Relaxed crystal structures

Fe3Si2O5(OH)4 (P31m), relaxed in r2SCAN+U:
{"group": "P31m", "cell": {"a": 5.39, "c": 7.41}, "sites": [["Fe", "3c", 0.3389, 0, 0.457], ["Si", "2b", "1/3", "2/3", 0.0723], ["O", "2b", "1/3", "2/3", 0.2874], ["O", "3c", 0.5078, 0, -0.0064], ["O", "3c", 0.6622, 0, 0.5973], ["O", "1a", 0, 0, 0.3115], ["H", "3c", 0.6566, 0, 0.7271], ["H", "1a", 0, 0, 0.1819]]}

Fe2Si2O5(OH)4 (P1), relaxed in r2SCAN+U:
{"group": "P1", "cell": {"a": 5.265, "b": 5.266, "c": 7.609, "alpha": 85.68, "beta": 106.54, "gamma": 119.83}, "sites": [["Si", "1a", 0.3335, 0.6786, 0.089], ["Si", "1a", 0.675, 0.3377, 0.0902], ["Fe", "1a", 0.8328, 1.0313, 0.4764], ["Fe", "1a", 0.1603, 0.7032, 0.4744], ["O", "1a", 0.4249, 0.7188, 0.3105], ["O", "1a", 0.7877, 0.3519, 0.3117], ["O", "1a", 0.4766, -0.0029, 0.0037], ["O", "1a", 0.4584, 0.4863, 0.0192], ["O", "1a", 0.9634, 0.5022, 0.0051], ["O", "1a", 0.0629, 0.9888, 0.3184], ["O", "1a", 0.2047, 0.3859, 0.6136], ["O", "1a", 0.5627, 1.0256, 0.6153], ["O", "1a", 0.9233, 0.7431, 0.6204], ["H", "1a", 0.2511, 0.1728, 0.3302], ["H", "1a", 0.2605, 0.3991, 0.7467], ["H", "1a", 0.6094, 0.0242, 0.7475], ["H", "1a", 0.7502, 0.562, 0.6364]]}

BaFe2O4 (Ama2), relaxed in r2SCAN+U:
{"group": "Ama2", "cell": {"a": 8.889, "b": 9.426, "c": 5.418}, "sites": [["Ba", "4b", 0.25, 0.0024, 0.96], ["Fe", "8c", 0.0503, 0.3268, -0.0116], ["O", "4a", 0, 0, 0.6326], ["O", "8c", 0.9586, 0.1727, 0.1443], ["O", "4b", 0.25, 0.3011, 0.0791]]}
